Relaxed structures: Sr6GeO8

The amount of In in Sr6GeO8 was varied, by putting it in place of one Sr atom in cells of 30 and 15 atoms. In each cell the atoms and the lattice relaxed.

Sr6GeO8 (Fm-3m), relaxed in r2SCAN:
{"group": "Fm-3m", "cell": {"a": 10.017}, "sites": [["Ge", "4a", 0, 0, 0], ["O", "8c", 0.25, 0.25, 0.25], ["O", "24e", 0, 0, 0.1994], ["Sr", "24d", 0, 0.25, 0.25]]}

Sr6GeO8 (Fm-3m), relaxed in r2SCAN+D3(BJ)-ATM:
{"group": "Fm-3m", "cell": {"a": 9.99}, "sites": [["Ge", "4a", 0, 0, 0], ["O", "8c", 0.25, 0.25, 0.25], ["O", "24e", 0, 0, 0.1996], ["Sr", "24d", 0, 0.25, 0.25]]}

Sr6GeO8 (Fm-3m), relaxed in HSE06:
{"group": "Fm-3m", "cell": {"a": 9.998}, "sites": [["Ge", "4a", 0, 0, 0], ["O", "8c", 0.25, 0.25, 0.25], ["O", "24e", 0, 0, 0.1992], ["Sr", "24d", 0, 0.25, 0.25]]}

In substituting for Sr in Sr6GeO8 (Fm-3m), 8.33% In, spin-polarized, relaxed in r2SCAN:
{"group": "Pmmm", "cell": {"a": 7.032, "b": 7.102, "c": 9.952}, "sites": [["Ge", "1a", 0, 0, 0], ["Ge", "1h", 0.5, 0.5, 0.5], ["In", "1b", 0.5, 0, 0], ["O", "2q", 0, 0, 0.1993], ["O", "2r", 0, 0.5, 0.2469], ["O", "2s", 0.5, 0, 0.2425], ["O", "2t", 0.5, 0.5, 0.3017], ["O", "4y", 0.2047, 0.1946, 0], ["O", "4z", 0.3002, 0.2988, 0.5], ["Sr", "8A", 0.2519, 0.2499, 0.2479], ["Sr", "1d", 0.5, 0, 0.5], ["Sr", "1e", 0, 0.5, 0], ["Sr", "1g", 0, 0.5, 0.5]]}

In substituting for Sr in Sr6GeO8 (Fm-3m), 8.33% In, spin-polarized, relaxed in PBEsol:
{"group": "Pmmm", "cell": {"a": 6.996, "b": 7.063, "c": 9.906}, "sites": [["Ge", "1a", 0, 0, 0], ["Ge", "1h", 0.5, 0.5, 0.5], ["In", "1b", 0.5, 0, 0], ["O", "2q", 0, 0, 0.2008], ["O", "2r", 0, 0.5, 0.247], ["O", "2s", 0.5, 0, 0.2448], ["O", "2t", 0.5, 0.5, 0.2997], ["O", "4y", 0.2059, 0.1968, 0], ["O", "4z", 0.2986, 0.2974, 0.5], ["Sr", "8A", 0.252, 0.2498, 0.2481], ["Sr", "1d", 0.5, 0, 0.5], ["Sr", "1e", 0, 0.5, 0], ["Sr", "1g", 0, 0.5, 0.5]]}

In substituting for Sr in Sr6GeO8 (Fm-3m), 8.33% In, spin-polarized, relaxed in r2SCAN+D3(BJ)-ATM:
{"group": "Pmmm", "cell": {"a": 7.01, "b": 7.083, "c": 9.926}, "sites": [["Ge", "1a", 0, 0, 0], ["Ge", "1h", 0.5, 0.5, 0.5], ["In", "1b", 0.5, 0, 0], ["O", "2q", 0, 0, 0.1996], ["O", "2r", 0, 0.5, 0.2469], ["O", "2s", 0.5, 0, 0.242], ["O", "2t", 0.5, 0.5, 0.3016], ["O", "4y", 0.2053, 0.1947, 0], ["O", "4z", 0.2999, 0.2985, 0.5], ["Sr", "8A", 0.2519, 0.2499, 0.248], ["Sr", "1d", 0.5, 0, 0.5], ["Sr", "1e", 0, 0.5, 0], ["Sr", "1g", 0, 0.5, 0.5]]}

In substituting for Sr in Sr6GeO8 (Fm-3m), 16.7% In, relaxed in r2SCAN:
{"group": "Imm2", "cell": {"a": 7.103, "b": 9.748, "c": 7.254}, "sites": [["Ge", "2a", 0, 0, 0.0003], ["In", "2a", 0, 0, 0.5556], ["O", "4c", 0.1963, 0, 0.7815], ["O", "4c", 0.2084, 0, 0.1627], ["O", "4d", 0, 0.201, 0.9969], ["O", "4d", 0, 0.2447, 0.5106], ["Sr", "2b", 0, 0.5, 0.4703], ["Sr", "8e", 0.2495, 0.2358, 0.26]]}

In substituting for Sr in Sr6GeO8 (Fm-3m), 16.7% In, relaxed in PBEsol:
{"group": "Imm2", "cell": {"a": 7.071, "b": 9.737, "c": 7.167}, "sites": [["Ge", "2a", 0, 0, 0.0013], ["In", "2a", 0, 0, 0.5509], ["O", "4c", 0.1973, 0, 0.7825], ["O", "4c", 0.2094, 0, 0.1695], ["O", "4d", 0, 0.2024, 0.9988], ["O", "4d", 0, 0.2467, 0.5098], ["Sr", "2b", 0, 0.5, 0.4731], ["Sr", "8e", 0.2499, 0.2368, 0.26]]}

In substituting for Sr in Sr6GeO8 (Fm-3m), 16.7% In, relaxed in r2SCAN+D3(BJ)-ATM:
{"group": "Imm2", "cell": {"a": 7.084, "b": 9.729, "c": 7.222}, "sites": [["Ge", "2a", 0, 0, 0], ["In", "2a", 0, 0, 0.5536], ["O", "4c", 0.1962, 0, 0.7813], ["O", "4c", 0.2085, 0, 0.1638], ["O", "4d", 0, 0.2014, 0.9972], ["O", "4d", 0, 0.2447, 0.5104], ["Sr", "2b", 0, 0.5, 0.4701], ["Sr", "8e", 0.2496, 0.2359, 0.26]]}

In substituting for Sr in Sr6GeO8 (Fm-3m), 16.7% In, relaxed in HSE06:
{"group": "Imm2", "cell": {"a": 7.09, "b": 9.731, "c": 7.257}, "sites": [["Ge", "2a", 0, 0, 0.0019], ["In", "2a", 0, 0, 0.5592], ["O", "4c", 0.1964, 0, 0.783], ["O", "4c", 0.2083, 0, 0.164], ["O", "4d", 0, 0.2005, 0.9973], ["O", "4d", 0, 0.2442, 0.5111], ["Sr", "2b", 0, 0.5, 0.4728], ["Sr", "8e", 0.2492, 0.2358, 0.2605]]}
